Relaxed structures: amorphous In71Mg29 oxide

A learned potential made each cell by melting and quenching, and DFT then relaxed it at 0 K.

A cell of the glass, with its volume free (In30Mg12O57), relaxed in r2SCAN+rVV10:
99
Lattice="10.8373 0 0 0 10.8373 0 0 0 10.8373" pbc="T T T"
Mg 4.175 9.509 0.188
In 4.122 6.23 0.307
O 7.885 7.286 0.271
O 1.584 10.246 0.346
O 2.404 5.135 0.528
O 9.502 10.211 0.464
O 3.36 2.404 0.714
In 7.614 0.364 0.916
O 0.672 2.29 0.912
O 8.66 2.152 1
In 6.999 3.576 1.269
O 5.273 4.714 1.273
O 4.729 7.878 1.476
In 0.348 9.026 1.633
In 6.76 8.213 1.674
In 2.143 0.894 1.889
O 3.902 10.452 1.934
Mg 1.5 5.868 2.047
In 10.03 3.157 2.152
In 3.922 3.546 2.476
O 1.787 7.711 2.529
O 5.872 2.249 2.597
O 7.368 10.012 2.591
O 10.618 5.15 2.676
O 0.54 10.731 2.992
O 8.064 4.125 3.054
O 9.972 8.084 3.145
In 3.625 8.656 3.095
Mg 4.916 0.634 3.319
In 8.901 6.165 3.33
O 2.474 4.784 3.379
O 7.047 7.019 3.351
O 3.18 1.759 3.592
O 10.806 2.579 3.956
In 8.958 9.658 4.064
In 6.568 3.246 4.331
Mg 0.804 7.905 4.482
O 5.181 9.926 4.518
O 4.659 4.027 4.661
In 0.708 4.361 4.688
O 2.273 9.238 4.65
O 4.348 7.434 4.752
O 8.461 0.622 4.883
In 1.063 0.077 5.018
In 3.4 5.665 5.144
Mg 9.496 2.199 5.32
In 6.388 7.419 5.319
O 1.332 6.247 5.417
O 9.092 6.349 5.429
O 5.598 1.579 5.499
Mg 6.756 10.675 5.53
In 3.61 2.368 5.663
O 7.771 8.887 5.702
O 10.502 9.273 5.724
O 7.853 3.079 5.904
In 3.846 9.352 6.013
O 2.81 0.537 6.311
O 2.086 3.653 6.293
O 6.386 5.583 6.303
O 10.814 1.187 6.427
O 10.282 4.006 6.474
In 8.384 4.903 6.814
In 9.457 7.793 6.937
In 6.545 2.217 7.337
O 3.469 5.925 7.327
O 5.443 8.537 7.299
Mg 1.47 5.568 7.358
O 7.268 0.336 7.509
In 9.503 10.812 7.52
In 0.56 2.773 7.749
O 2.71 8.891 7.702
In 5.204 4.867 7.869
O 4.604 2.822 8.034
O 0.334 7.021 8.088
In 2.453 0.079 8.322
O 8.617 6.316 8.389
Mg 4.081 7.534 8.351
O 7.199 3.892 8.457
O 8.641 9.121 8.488
In 6.507 9.63 8.684
O 0.43 10.209 8.71
O 9.667 1.737 8.899
O 0.822 4.44 9.077
O 1.835 1.868 9.188
In 1.341 8.364 9.34
O 5.412 6.224 9.438
O 4.297 10.764 9.368
In 10.221 5.791 9.734
Mg 8.348 2.859 9.803
Mg 7.336 5.911 9.858
In 4.582 1.878 9.996
O 3.25 7.923 10.106
Mg 9.062 8.575 10.322
In 0.044 0.741 10.384
O 6.586 1.992 10.483
Mg 1.848 3.436 10.559
O 8.65 4.593 10.724
O 10.774 7.607 10.78
O 6.385 9.738 10.751
